Relaxed structures from a DFT study of these cases:
- tricarbonyl(trimethylenemethane)ruthenium adsorbed on a full inhibitor layer of butylphosphonic acid (bound by BuPO3H2 + OH* → PC4H10O3* + H2O; 3.4 per nm²), less one molecule per cell, on amorphous SiO2 with 4.1 OH per nm²
- the reaction [C4H10O3P]* + Ru(tmm)(CO)3 → [C4H10O3P]Ru(tmm)(CO)2* + CO (Ru(tmm)(CO)3 = tricarbonyl(trimethylenemethane)ruthenium) at a full inhibitor layer of butylphosphonic acid (bound by BuPO3H2 + OH* → PC4H10O3* + H2O; 3.4 per nm²), less one molecule per cell, on amorphous SiO2 with 4.1 OH per nm²
- the reaction Ru(tmm)(CO)3 → Ru(tmm)(CO)2* + CO (Ru(tmm)(CO)3 = tricarbonyl(trimethylenemethane)ruthenium) at a full inhibitor layer of butylphosphonic acid (bound by BuPO3H2 + OH* → PC4H10O3* + H2O; 3.4 per nm²) on amorphous SiO2 with 4.1 OH per nm²
- the reaction O-H* + Ru(tmm)(CO)3 → O-Ru(CO)3(tmm·H)* (Ru(tmm)(CO)3 = tricarbonyl(trimethylenemethane)ruthenium) at a full inhibitor layer of butylphosphonic acid (bound by BuPO3H2 + OH* → PC4H10O3* + H2O; 3.4 per nm²), less one molecule per cell, on amorphous SiO2 with 4.1 OH per nm²
- tricarbonyl(trimethylenemethane)ruthenium adsorbed on a full inhibitor layer of butylphosphonic acid (bound by BuPO3H2 + OH* → PC4H10O3* + H2O; 3.4 per nm²) on amorphous SiO2 with 4.1 OH per nm²
- the reaction [C4H10O3P]* + Ru(tmm)(CO)3 → [C4H10O3P]Ru(tmm)(CO)2* + CO (Ru(tmm)(CO)3 = tricarbonyl(trimethylenemethane)ruthenium) at a full inhibitor layer of butylphosphonic acid (bound by BuPO3H2 + OH* → PC4H10O3* + H2O; 3.4 per nm²) on amorphous SiO2 with 4.1 OH per nm²
- the reaction O-H* + Ru(tmm)(CO)3 → O-Ru(CO)3(tmm·H)* (Ru(tmm)(CO)3 = tricarbonyl(trimethylenemethane)ruthenium) at a full inhibitor layer of butylphosphonic acid (bound by BuPO3H2 + OH* → PC4H10O3* + H2O; 3.4 per nm²) on amorphous SiO2 with 4.1 OH per nm²

They can include metastable forms and reference structures, such as a clean host or a free molecule. Learned potentials proposed many of the starting structures, and made any amorphous part.

A slab (C16H48O68P4Si29), relaxed in r2SCAN+rVV10 with the first 34 atoms held:
165
Lattice="12.0481 0 0 -0.1842 12.0409 0 0 0 30" pbc="T T F"
H 6.495 8.504 6
H 1.397 2.37 6.221
H 5.891 4.253 6.189
H 11.44 11.547 6.236
O 0.269 11.591 6.618
O 0.771 2.226 6.933
O 8.161 3.645 7.092
H 10.633 4.226 7.212
Si 6.606 3.958 7.436
Si 6.571 8.685 7.449
Si 0.771 0.764 7.654
O 7.192 10.182 7.744
H 2.94 4.14 7.884
Si 9.444 3.98 8.027
O 5.941 2.668 8.148
O 7.549 7.546 8.092
O 5.076 8.57 8.086
O 2.237 0.405 8.21
O 6.488 5.182 8.481
O 9.145 0.083 8.704
O 11.695 0.874 8.784
O 9.067 5.368 8.81
O 3.884 10.753 8.875
O 9.703 2.679 8.951
Si 7.654 6.183 8.968
Si 7.948 10.878 9.001
Si 3.326 0.06 9.346
Si 10.2 1.178 9.301
Si 4.285 9.267 9.312
O 8.806 9.659 9.647
O 2.968 8.441 9.835
O 6.863 11.426 10.101
O 5.329 9.28 10.562
O 2.308 11.819 10.685
Si 3.009 4.296 9.33
O 3.012 5.891 9.466
O 4.47 1.164 9.66
Si 5.36 2.516 9.663
O 4.377 3.745 9.989
O 1.798 3.6 10.155
O 7.318 6.461 10.519
Si 2.86 7.024 10.574
O 6.532 2.629 10.787
O 10.346 1.104 10.902
Si 9.19 9.48 11.217
O 1.415 6.805 11.283
O 10.67 10.027 11.48
O 11.727 3.287 11.558
O 4.143 7.028 11.581
Si 1.295 3.315 11.671
O 9.023 7.969 11.742
Si 7.093 11.493 11.708
O 9.034 3.172 11.781
Si 10.451 2.368 11.924
Si 4.987 8.392 11.923
O 7.948 0.866 12.04
Si 7.595 2.44 11.995
Si 7.683 7.076 11.96
Si 2.006 0.292 12.134
O 8.166 10.361 12.109
O 1.963 1.927 12.215
O 0.317 11.825 12.345
O 6.437 7.977 12.504
O 1.698 4.583 12.642
Si 1.157 6.122 12.732
O 5.851 11.328 12.73
Si 11.427 10.605 12.781
O 3.992 9.243 12.871
O 8.011 5.92 13.022
O 11.678 6.157 13.295
O 0.264 9.353 13.294
O 2.737 11.605 13.259
O 10.763 1.802 13.395
O 7.041 2.77 13.484
O 1.92 7.156 13.748
O 10.377 11.222 13.88
Si 3.363 10.273 13.953
H 4.327 5.615 14.251
Si 1.132 8.474 14.341
O 5.081 6.197 14.408
H 7.935 10.284 14.416
Si 5.937 11.304 14.388
Si 10.284 0.698 14.454
Si 8.523 5.632 14.524
O 9.156 4.166 14.604
O 8.736 0.988 14.765
Si 7.376 1.875 14.816
O 6.203 0.774 14.93
Si 11.282 6.489 14.854
O 2.268 9.487 14.877
O 7.105 10.316 14.902
O 4.541 10.719 14.943
O 9.689 6.704 14.967
O 0.026 7.837 15.355
H 9.523 3.945 15.518
O 7.28 5.904 15.555
O 11.172 0.889 15.795
O 11.855 5.261 15.754
P 5.733 5.971 15.845
O 7.353 2.809 16.137
H 5.822 8.327 16.077
H 3.402 7.55 16.424
H 11.372 10.23 16.441
O 5.17 4.795 16.535
C 5.532 7.501 16.736
H 0.829 11.093 16.765
O 10.119 3.85 16.948
P 11.447 4.507 17.1
H 4.011 9.812 17.219
C -0.152 10.843 17.182
P 11.165 0.337 17.295
H 5.098 3.238 17.315
C 4.102 7.663 17.259
O 0.58 3.555 17.376
H 6.254 7.484 17.558
O 9.542 11.923 17.631
O 5.462 2.421 17.734
P 7.029 2.489 17.665
H 0.266 2.616 17.703
H 8.946 0.517 17.836
H 7.62 4.773 17.843
C 3.856 9.006 17.941
H 3.888 6.845 17.955
O 7.643 1.221 18.124
H 10.657 6.501 18.091
O 11.781 1.358 18.181
H 2.801 9.047 18.227
H 0.431 9.087 18.245
C 11.458 5.796 18.345
H 0.357 6.338 18.254
C 0.008 10.068 18.493
C 7.571 3.948 18.557
H 8.598 3.744 18.861
H 5.781 9.322 18.908
H 11.07 9.874 18.928
H 1.846 11.041 19.036
C 4.724 9.245 19.169
H 5.663 4.472 19.418
C 0.904 10.757 19.518
H 7.205 6.406 19.698
H 4.452 10.18 19.662
C 6.694 4.321 19.75
H 10.378 4.643 19.818
C 11.277 5.264 19.766
H 0.441 11.693 19.839
H 4.614 8.435 19.897
H 0.069 4.608 20.015
C 7.195 5.59 20.431
H 1.699 8.951 20.421
H 6.671 3.498 20.472
H 10.326 7.032 20.532
H 8.236 5.45 20.742
H 0.019 7.023 20.712
C 1.186 9.869 20.72
C 11.177 6.39 20.788
H 0.259 9.581 21.222
H 5.304 6.131 21.34
H 1.817 10.376 21.451
C 6.347 5.986 21.63
H 6.699 6.915 22.082
C 11.03 5.876 22.212
H 10.134 5.26 22.318
H 6.369 5.21 22.398
H 11.886 5.26 22.496
H 10.956 6.696 22.927

A slab (C23H54O71P4RuSi29), relaxed in r2SCAN+rVV10 with the first 34 atoms held:
182
Lattice="12.0481 0 0 -0.1842 12.0409 0 0 0 30" pbc="T T F"
H 6.495 8.504 6
H 1.397 2.37 6.221
H 5.891 4.253 6.189
H 11.44 11.547 6.236
O 0.269 11.591 6.618
O 0.771 2.226 6.933
O 8.161 3.645 7.092
H 10.633 4.226 7.212
Si 6.606 3.958 7.436
Si 6.571 8.685 7.449
Si 0.771 0.764 7.654
O 7.192 10.182 7.744
H 2.94 4.14 7.884
Si 9.444 3.98 8.027
O 5.941 2.668 8.148
O 7.549 7.546 8.092
O 5.076 8.57 8.086
O 2.237 0.405 8.21
O 6.488 5.182 8.481
O 9.145 0.083 8.704
O 11.695 0.874 8.784
O 9.067 5.368 8.81
O 3.884 10.753 8.875
O 9.703 2.679 8.951
Si 7.654 6.183 8.968
Si 7.948 10.878 9.001
Si 3.326 0.06 9.346
Si 10.2 1.178 9.301
Si 4.285 9.267 9.312
O 8.806 9.659 9.647
O 2.968 8.441 9.835
O 6.863 11.426 10.101
O 5.329 9.28 10.562
O 2.308 11.819 10.685
Si 3.01 4.296 9.33
O 3.015 5.892 9.466
O 4.471 1.164 9.66
Si 5.363 2.515 9.667
O 4.377 3.744 9.991
O 1.797 3.603 10.155
O 7.32 6.464 10.517
Si 2.859 7.024 10.575
O 6.526 2.63 10.805
O 10.345 1.102 10.902
Si 9.199 9.48 11.212
O 1.412 6.802 11.28
O 10.679 10.038 11.451
O 11.725 3.284 11.557
O 4.144 7.029 11.58
Si 1.293 3.316 11.671
O 9.037 7.968 11.737
Si 7.095 11.481 11.711
O 9.031 3.163 11.798
Si 10.452 2.362 11.927
Si 4.991 8.394 11.924
O 7.946 0.857 12.04
Si 7.593 2.428 12.011
Si 7.692 7.08 11.955
Si 2.018 0.298 12.136
O 8.178 10.358 12.107
O 1.97 1.932 12.213
O 0.329 11.83 12.344
O 6.45 7.989 12.492
O 1.689 4.586 12.642
Si 1.142 6.123 12.73
O 5.864 11.305 12.746
Si 11.443 10.599 12.753
O 3.991 9.239 12.873
O 8.023 5.917 13.008
O 0.278 9.339 13.24
O 11.661 6.162 13.293
O 2.758 11.614 13.256
O 10.777 1.791 13.394
O 7.054 2.74 13.513
O 1.907 7.157 13.742
H 4.43 5.567 13.879
O 10.397 11.197 13.864
Si 3.365 10.274 13.955
O 5.137 6.149 14.183
Si 1.123 8.482 14.321
Si 10.314 0.67 14.443
H 7.941 10.24 14.428
Si 5.948 11.263 14.406
Si 8.512 5.626 14.517
O 9.144 4.161 14.618
O 8.764 0.944 14.756
Si 7.402 1.825 14.828
Si 11.264 6.511 14.85
O 2.249 9.5 14.861
O 7.111 10.267 14.913
O 6.229 0.731 14.957
O 9.667 6.702 14.973
O 4.545 10.692 14.956
O -0.002 7.871 15.33
H 9.525 3.957 15.533
O 7.229 5.887 15.515
P 5.66 5.765 15.635
O 11.221 0.847 15.778
O 11.863 5.305 15.762
H 3.226 7.221 15.857
O 5.144 4.447 16.055
O 7.438 2.708 16.188
H 5.562 8.037 16.303
H 11.512 10.258 16.461
C 5.18 7.096 16.715
O 10.132 3.883 16.95
C 3.653 7.127 16.857
H 5.08 3.193 17.097
P 11.472 4.518 17.09
H 0.868 11.087 17.148
P 11.15 0.35 17.293
O 0.601 3.538 17.292
H 3.307 6.165 17.253
C 11.862 10.842 17.318
H 3.614 9.206 17.426
O 9.493 11.951 17.548
H 2.078 8.388 17.573
O 5.41 2.442 17.664
P 6.968 2.489 17.684
H 0.272 2.628 17.658
H 5.679 6.932 17.676
C 3.153 8.265 17.742
H 8.943 0.543 17.809
H 7.568 4.751 17.756
H 7.922 10.084 18.055
O 7.533 1.207 18.227
O 11.691 1.404 18.185
H 10.779 6.506 18.181
C 11.533 5.739 18.397
H 0.466 6.225 18.357
H 6.319 9.263 18.446
C 7.524 3.968 18.518
H 0.183 9.092 18.491
C 11.691 10.037 18.613
O 3.585 11.659 18.582
H 10.635 9.772 18.738
H 8.556 3.773 18.812
C 7.121 9.918 18.765
C 4.659 11.79 18.984
C 3.405 8.024 19.223
H 5.639 4.56 19.4
H 4.467 7.868 19.428
H 7.237 6.497 19.509
H 2.872 7.135 19.573
C 6.682 4.421 19.708
H 1.19 11.057 19.701
Ru 6.382 11.823 19.73
H 10.317 4.607 19.766
C 11.288 5.112 19.77
H 3.078 8.875 19.823
C 0.152 10.747 19.863
H 9.18 11.234 19.921
H -0.012 4.334 19.955
H 11.637 11.671 20.02
C 7.369 10.059 20.162
C 7.225 5.724 20.289
H 6.675 3.652 20.484
H 8.271 5.575 20.579
C 8.331 11.032 20.564
H 10.596 6.933 20.679
H 5.351 9.428 20.699
C 9.557 2.177 20.861
C 11.32 6.138 20.894
H 0.255 6.619 20.911
H 0.654 8.964 20.991
C 6.171 10.081 20.97
C 6.169 1.019 21.083
C 0.051 9.869 21.101
H 5.378 6.373 21.222
H 11.065 9.561 21.279
O 10.346 1.607 21.428
C 6.425 6.212 21.488
H 8.473 11.215 21.622
H 6.819 7.155 21.87
O 5.9 1.665 22.001
H 6.273 10.272 22.032
H 0.399 10.397 21.99
H 10.026 5.067 22.266
H 6.449 5.479 22.297
C 11.022 5.517 22.251
H 11.742 4.73 22.489
H 11.063 6.261 23.047

A slab (C22H54O70P4RuSi29), relaxed in r2SCAN+rVV10 with the first 34 atoms held:
180
Lattice="12.0481 0 0 -0.1842 12.0409 0 0 0 30" pbc="T T F"
H 6.495 8.504 6
H 1.397 2.37 6.221
H 5.891 4.253 6.189
H 11.44 11.547 6.236
O 0.269 11.591 6.618
O 0.771 2.226 6.933
O 8.161 3.645 7.092
H 10.633 4.226 7.212
Si 6.606 3.958 7.436
Si 6.571 8.685 7.449
Si 0.771 0.764 7.654
O 7.192 10.182 7.744
H 2.94 4.14 7.884
Si 9.444 3.98 8.027
O 5.941 2.668 8.148
O 7.549 7.546 8.092
O 5.076 8.57 8.086
O 2.237 0.405 8.21
O 6.488 5.182 8.481
O 9.145 0.083 8.704
O 11.695 0.874 8.784
O 9.067 5.368 8.81
O 3.884 10.753 8.875
O 9.703 2.679 8.951
Si 7.654 6.183 8.968
Si 7.948 10.878 9.001
Si 3.326 0.06 9.346
Si 10.2 1.178 9.301
Si 4.285 9.267 9.312
O 8.806 9.659 9.647
O 2.968 8.441 9.835
O 6.863 11.426 10.101
O 5.329 9.28 10.562
O 2.308 11.819 10.685
Si 3.01 4.297 9.331
O 3.011 5.892 9.469
O 4.47 1.164 9.66
Si 5.362 2.516 9.666
O 4.378 3.746 9.99
O 1.799 3.601 10.155
O 7.321 6.463 10.518
Si 2.857 7.025 10.578
O 6.526 2.628 10.803
O 10.346 1.103 10.902
Si 9.201 9.48 11.211
O 1.412 6.803 11.286
O 10.683 10.032 11.451
O 11.725 3.289 11.553
O 4.144 7.029 11.581
Si 1.293 3.316 11.671
O 9.037 7.968 11.737
Si 7.097 11.482 11.711
O 9.031 3.166 11.792
Si 10.452 2.368 11.922
Si 4.991 8.394 11.924
O 7.949 0.858 12.039
Si 7.594 2.43 12.008
Si 7.692 7.081 11.956
Si 2.018 0.296 12.137
O 8.18 10.359 12.107
O 1.966 1.93 12.213
O 0.331 11.823 12.348
O 6.45 7.99 12.492
O 1.693 4.584 12.642
Si 1.146 6.121 12.737
O 5.868 11.308 12.747
Si 11.44 10.595 12.757
O 3.994 9.241 12.874
O 8.023 5.923 13.013
O 11.669 6.153 13.31
O 0.268 9.335 13.257
O 2.761 11.615 13.257
O 10.777 1.797 13.389
O 7.052 2.741 13.509
O 1.913 7.157 13.747
H 4.42 5.587 13.921
O 10.387 11.201 13.856
Si 3.368 10.275 13.957
O 5.137 6.164 14.209
Si 1.126 8.479 14.33
Si 10.315 0.675 14.436
H 7.947 10.248 14.428
Si 5.951 11.267 14.408
Si 8.516 5.631 14.521
O 9.145 4.165 14.612
O 8.768 0.957 14.761
Si 7.403 1.832 14.827
Si 11.271 6.502 14.867
O 2.252 9.501 14.862
O 7.118 10.276 14.917
O 6.232 0.735 14.96
O 9.674 6.703 14.981
O 4.548 10.695 14.956
O 0.011 7.86 15.345
H 9.532 3.938 15.519
O 7.239 5.896 15.524
P 5.67 5.794 15.661
O 11.237 0.848 15.76
O 11.856 5.3 15.789
H 3.235 7.246 15.912
O 5.147 4.488 16.106
O 7.428 2.728 16.179
H 5.583 8.079 16.297
H 11.416 10.231 16.379
C 5.212 7.143 16.729
O 10.154 3.789 16.916
C 3.687 7.172 16.904
H 0.836 10.977 17.027
H 5.092 3.222 17.136
P 11.483 4.445 17.079
O 0.634 3.484 17.231
C 11.827 10.779 17.233
P 11.184 0.323 17.266
H 3.355 6.217 17.326
H 3.638 9.264 17.422
O 9.52 11.973 17.548
H 0.336 2.569 17.614
O 5.432 2.471 17.696
P 6.989 2.513 17.683
H 7.683 4.756 17.744
H 5.73 6.993 17.681
H 2.121 8.427 17.652
H 8.983 0.579 17.809
C 3.204 8.325 17.779
H 8.024 10.137 18.145
O 7.565 1.236 18.224
O 11.795 1.337 18.159
H 10.723 6.341 18.284
H 0.072 8.972 18.336
C 11.518 5.603 18.444
H 0.426 6.138 18.406
C 7.567 3.99 18.514
C 11.666 9.954 18.515
H 6.457 9.268 18.572
O 3.636 11.647 18.594
H 10.602 9.767 18.698
H 8.577 3.761 18.861
C 7.233 9.965 18.865
C 4.706 11.793 19.002
H 5.673 4.696 19.284
C 3.52 8.127 19.254
H 4.593 8.002 19.42
H 7.34 6.551 19.48
H 1.3 10.832 19.523
H 3.024 7.233 19.646
C 6.687 4.502 19.653
C 0.257 10.586 19.746
H 10.405 4.334 19.789
C 11.342 4.9 19.792
H 3.197 8.984 19.846
Ru 6.423 11.876 19.759
H 0.092 4.164 19.928
H 9.237 11.408 19.978
H 11.817 11.539 19.968
C 7.267 5.778 20.257
C 7.475 10.168 20.256
H 6.587 3.743 20.432
H 8.296 5.584 20.582
C 8.397 11.189 20.625
H 10.583 6.653 20.781
H 0.707 8.73 20.772
H 5.479 9.478 20.806
C 11.337 5.878 20.96
H 0.253 6.397 20.997
C 0.18 9.67 20.958
C 6.156 1.102 21.065
H 5.416 6.49 21.133
C 6.27 10.172 21.057
H 11.19 9.426 21.201
C 6.449 6.296 21.43
H 8.524 11.417 21.676
H 6.862 7.226 21.823
H 0.63 10.135 21.836
O 5.855 1.774 21.954
H 6.359 10.405 22.113
H 6.425 5.564 22.241
H 10.094 4.694 22.283
C 11.068 5.189 22.289
H 11.823 4.427 22.496
H 11.075 5.901 23.115
